Relaxed point defects in SrDy3Si4 (Pmn21)

Each is one defect in a periodic cell, named by the atoms that it adds and removes. Nearby atoms may have rearranged, and its site needn't be the most stable one. Unless it was free, the lattice is the bulk crystal's, which may come from another functional.

One Sr vacancy (Dy24Si32Sr7), relaxed in r2SCAN+rVV10:
63
Lattice="-7.7101 0 5.7357 0 0 11.4714 0 16.3208 22.9428" pbc="T T T"
Sr -1.871 0.555 3.384
Si 0 2.537 4.993
Si -1.931 1.984 6.418
Dy 0 3.686 7.958
Sr -5.839 0.555 9.12
Sr -1.859 0.534 9.324
Si 0 6.515 9.343
Si -3.867 2.555 10.725
Si 0 2.639 10.746
Dy -1.939 4.848 10.834
Si -1.929 2.082 12.114
Si -5.78 1.984 12.154
Dy 0 7.605 12.154
Si -5.782 5.9 13.623
Si -1.931 5.918 13.628
Dy -3.845 3.693 13.694
Dy 0 3.739 13.689
Dy -1.932 8.724 15.024
Sr -5.851 0.534 15.059
Si -3.852 6.515 15.086
Si 0 6.518 15.093
Si -3.843 2.555 16.46
Si 0 10.405 16.506
Dy -5.771 4.848 16.569
Dy -1.918 4.821 16.571
Si -5.781 2.082 17.85
Dy -3.854 7.603 17.886
Dy 0 7.601 17.891
Si -1.932 9.811 17.96
Dy -3.865 3.693 19.43
Si -5.779 5.918 19.363
Si -1.928 5.9 19.359
Dy -3.867 11.493 19.443
Dy 0 11.488 19.442
Si 0 14.277 20.74
Si -3.858 6.515 20.822
Dy -5.778 8.724 20.759
Dy -1.925 8.723 20.757
Si -3.846 10.423 22.229
Si 0 10.427 22.238
Dy -5.792 4.821 22.307
Dy -5.777 12.611 22.304
Dy -1.907 12.642 22.311
Dy -3.856 7.603 23.622
Si -5.779 9.811 23.695
Si -1.927 9.814 23.691
Si -5.776 13.748 25.073
Si -1.905 13.759 25.096
Dy -3.843 11.493 25.179
Dy 0 11.469 25.204
Dy -5.785 8.723 26.492
Si -3.842 14.297 26.475
Si 0 14.266 26.496
Si -3.864 10.423 27.964
Dy -5.803 12.642 28.047
Dy -1.933 12.611 28.04
Sr -3.92 15.747 29.296
Sr 0 15.724 29.285
Si -5.783 9.814 29.426
Si -1.934 13.748 30.809
Si -5.805 13.759 30.831
Si -3.868 14.297 32.211
Sr -3.79 15.747 35.032

One Dy vacancy (Dy23Si32Sr8), relaxed in r2SCAN+rVV10:
63
Lattice="-7.7101 0 5.7357 0 0 11.4714 0 16.3208 22.9428" pbc="T T T"
Sr -1.876 0.642 3.446
Si 0 2.517 5.127
Si -1.951 2.018 6.433
Dy 0 3.7 7.988
Sr -5.834 0.642 9.182
Sr -1.939 0.572 9.21
Si 0 6.5 9.38
Si 0 2.522 10.712
Si -3.861 2.564 10.718
Dy -1.912 4.804 10.88
Si -1.952 2.046 12.096
Si -5.759 2.018 12.168
Dy 0 7.629 12.155
Si -5.782 5.899 13.629
Dy -3.871 3.704 13.686
Si -1.908 5.881 13.669
Sr -5.771 0.572 14.946
Dy -1.927 8.722 15.024
Si -3.85 6.505 15.087
Si 0 6.51 15.08
Si -3.849 2.564 16.454
Dy -1.897 4.809 16.548
Si 0 10.423 16.501
Dy -5.798 4.804 16.616
Si -5.758 2.046 17.831
Dy -3.859 7.586 17.889
Dy 0 7.595 17.881
Si -1.929 9.809 17.957
Dy -3.839 3.704 19.421
Si -5.802 5.881 19.405
Si -1.928 5.899 19.365
Dy -3.857 11.498 19.444
Dy 0 11.497 19.44
Si 0 14.303 20.738
Si -3.86 6.505 20.823
Dy -5.783 8.722 20.759
Dy -1.923 8.723 20.758
Si -3.856 10.418 22.232
Si 0 10.422 22.227
Dy -5.813 4.809 22.283
Dy -5.784 12.625 22.298
Dy -1.934 12.625 22.295
Sr 0 15.707 23.52
Dy -3.851 7.586 23.625
Si -5.781 9.809 23.693
Si -1.932 9.815 23.693
Si -5.776 13.748 25.075
Si -1.925 13.751 25.075
Dy -3.853 11.498 25.179
Dy 0 11.502 25.176
Dy -5.787 8.723 26.493
Si -3.845 14.327 26.48
Si 0 14.338 26.474
Si -3.854 10.418 27.968
Dy -5.777 12.625 28.031
Dy -1.926 12.625 28.034
Sr -3.864 15.73 29.287
Sr 0 15.721 29.291
Si -5.778 9.815 29.429
Si -1.934 13.748 30.811
Si -5.785 13.751 30.81
Si -3.866 14.327 32.216
Sr -3.846 15.73 35.023

One Si vacancy (Dy24Si31Sr8), relaxed in r2SCAN+rVV10:
63
Lattice="-7.7101 0 5.7357 0 0 11.4714 0 16.3208 22.9428" pbc="T T T"
Sr -1.983 0.609 3.477
Si 0 2.533 4.975
Si -1.927 1.992 6.402
Dy 0 3.687 7.955
Sr -5.727 0.609 9.212
Sr -1.908 0.591 9.209
Si 0 6.506 9.351
Si -3.847 2.57 10.737
Si 0 2.573 10.743
Dy -1.927 4.822 10.838
Si -5.784 1.992 12.138
Si -1.923 1.992 12.141
Dy 0 7.605 12.147
Si -5.785 5.905 13.625
Si -1.929 5.905 13.627
Dy -3.858 3.694 13.694
Dy 0 3.689 13.696
Sr -5.803 0.591 14.945
Dy -1.924 8.72 15.022
Si -3.855 6.508 15.089
Si 0 6.508 15.088
Si -3.863 2.57 16.473
Si 0 10.455 16.473
Dy -5.783 4.822 16.573
Dy -1.925 4.814 16.568
Si -5.787 1.992 17.877
Dy -3.854 7.605 17.886
Dy 0 7.603 17.88
Si -1.925 9.819 17.947
Dy -3.852 3.694 19.43
Si -5.782 5.905 19.363
Si -1.925 5.905 19.361
Dy -3.847 11.515 19.44
Dy 0 11.499 19.421
Si 0 14.317 20.736
Si -3.855 6.508 20.824
Dy -5.786 8.72 20.758
Dy -1.925 8.727 20.755
Si -3.844 10.415 22.239
Si 0 10.424 22.234
Dy -5.785 4.814 22.304
Dy -5.714 12.61 22.295
Dy -1.925 12.63 22.324
Dy -3.856 7.605 23.622
Sr 0 15.687 23.625
Si -5.786 9.819 23.682
Si -1.918 9.83 23.707
Si -5.82 13.765 25.082
Dy -3.863 11.515 25.176
Dy 0 11.561 25.191
Si -1.965 13.754 25.177
Dy -5.786 8.727 26.491
Si -3.908 14.299 26.482
Si -3.866 10.415 27.974
Dy -1.997 12.61 28.031
Dy -5.786 12.63 28.059
Sr 0 15.682 29.206
Sr -3.875 15.717 29.316
Si -5.792 9.83 29.443
Si -1.89 13.765 30.818
Si -5.745 13.754 30.913
Si -3.802 14.299 32.218
Sr -3.835 15.717 35.052
